Relaxed crystal structures

Cs2NaGaP2 (Ibam), relaxed in HSEsol:
{"group": "Ibam", "cell": {"a": 6.712, "b": 15.907, "c": 6.402}, "sites": [["Cs", "8j", 0.2371, 0.1717, 0], ["Na", "4a", 0, 0, 0.25], ["Ga", "4b", 0.5, 0, 0.25], ["P", "8j", 0.1969, 0.4193, 0]]}

NaGaTe2 (I-42d), relaxed in HSEsol:
{"group": "I-42d", "cell": {"a": 7.093, "c": 10.481}, "sites": [["Na", "4a", 0, 0, 0], ["Ga", "4b", 0, 0, 0.5], ["Te", "8d", 0.3059, 0.25, 0.125]]}

NaGa3Te5 (P1), relaxed in HSEsol:
{"group": "P1", "cell": {"a": 7.315, "b": 7.689, "c": 6.247, "alpha": 64.93, "beta": 64.4, "gamma": 82.47}, "sites": [["Na", "1a", 0.2, 0.6, 0.6], ["Ga", "1a", -0.0063, 0.0311, -0.0618], ["Ga", "1a", 0.616, 0.8245, 0.7619], ["Ga", "1a", 0.4141, 0.2238, 0.171], ["Te", "1a", 0.3031, 0.947, 0.079], ["Te", "1a", 0.859, 0.7175, -0.0106], ["Te", "1a", 0.5629, 0.5138, 0.7213], ["Te", "1a", 0.0821, 0.3044, 0.482], ["Te", "1a", 0.7192, 0.1337, 0.3098]]}

NaGa2PTe2 (Amm2), relaxed in HSEsol:
{"group": "Amm2", "cell": {"a": 4.04, "b": 3.997, "c": 19.684}, "sites": [["Na", "2a", 0, 0, 0.226], ["Ga", "2b", 0.5, 0, 0.0625], ["Ga", "2a", 0, 0, 0.4313], ["P", "2a", 0, 0, -0.0017], ["Te", "2b", 0.5, 0, 0.6484], ["Te", "2b", 0.5, 0, 0.3506]]}

NaLi2GaP2 (I-42d), relaxed in HSEsol:
{"group": "I-42d", "cell": {"a": 6.089, "c": 11.542}, "sites": [["Na", "4a", 0, 0, 0], ["Ga", "4b", 0, 0, 0.5], ["Li", "8c", 0, 0, 0.2466], ["P", "8d", 0.2978, 0.25, 0.125]]}

NaMgGaP2 (P3m1), relaxed in HSEsol:
{"group": "P3m1", "cell": {"a": 4.073, "c": 7.084}, "sites": [["Na", "1a", 0, 0, 0], ["Ga", "1b", "1/3", "2/3", 0.5992], ["P", "1b", "1/3", "2/3", 0.2579], ["Mg", "1c", "2/3", "1/3", 0.3412], ["P", "1c", "2/3", "1/3", 0.7176]]}

NaLiGa2Te4 (I-4), relaxed in HSEsol:
{"group": "I-4", "cell": {"a": 6.697, "c": 11.193}, "sites": [["Na", "2a", 0, 0, 0], ["Ga", "2b", 0, 0, 0.5], ["Li", "2c", 0, 0.5, 0.25], ["Ga", "2d", 0, 0.5, 0.75], ["Te", "8g", 0.288, 0.2617, 0.1321]]}

NaCuGa2Te4 (I-4), relaxed in HSEsol:
{"group": "I-4", "cell": {"a": 6.328, "c": 11.907}, "sites": [["Na", "2a", 0, 0, 0], ["Ga", "2b", 0, 0, 0.5], ["Cu", "2c", 0, 0.5, 0.25], ["Ga", "2d", 0, 0.5, 0.75], ["Te", "8g", 0.2698, 0.2719, 0.1353]]}

Na2LiGaP2 (P-4m2), relaxed in HSEsol:
{"group": "P-4m2", "cell": {"a": 3.986, "c": 6.826}, "sites": [["Ga", "1a", 0, 0, 0], ["Li", "1b", 0.5, 0.5, 0], ["P", "2g", 0, 0.5, 0.2097], ["Na", "2g", 0, 0.5, 0.6423]]}

NaLiGa2Te4 (I222), relaxed in HSEsol:
{"group": "I222", "cell": {"a": 7.445, "b": 8.732, "c": 6.697}, "sites": [["Na", "2a", 0, 0, 0], ["Li", "2c", 0, 0, 0.5], ["Ga", "2b", 0.5, 0, 0], ["Ga", "2d", 0, 0.5, 0], ["Te", "8k", 0.3046, 0.1613, 0.2532]]}

NaLiGa2Te4 (Amm2), relaxed in HSEsol:
{"group": "Amm2", "cell": {"a": 4.15, "b": 4.202, "c": 27.143}, "sites": [["Li", "2a", 0, 0, 0], ["Na", "2b", 0.5, 0, 0.2364], ["Ga", "2b", 0.5, 0, 0.621], ["Ga", "2b", 0.5, 0, 0.3809], ["Te", "2b", 0.5, 0, 0.0641], ["Te", "2a", 0, 0, 0.6814], ["Te", "2a", 0, 0, 0.4396], ["Te", "2b", 0.5, 0, 0.824]]}
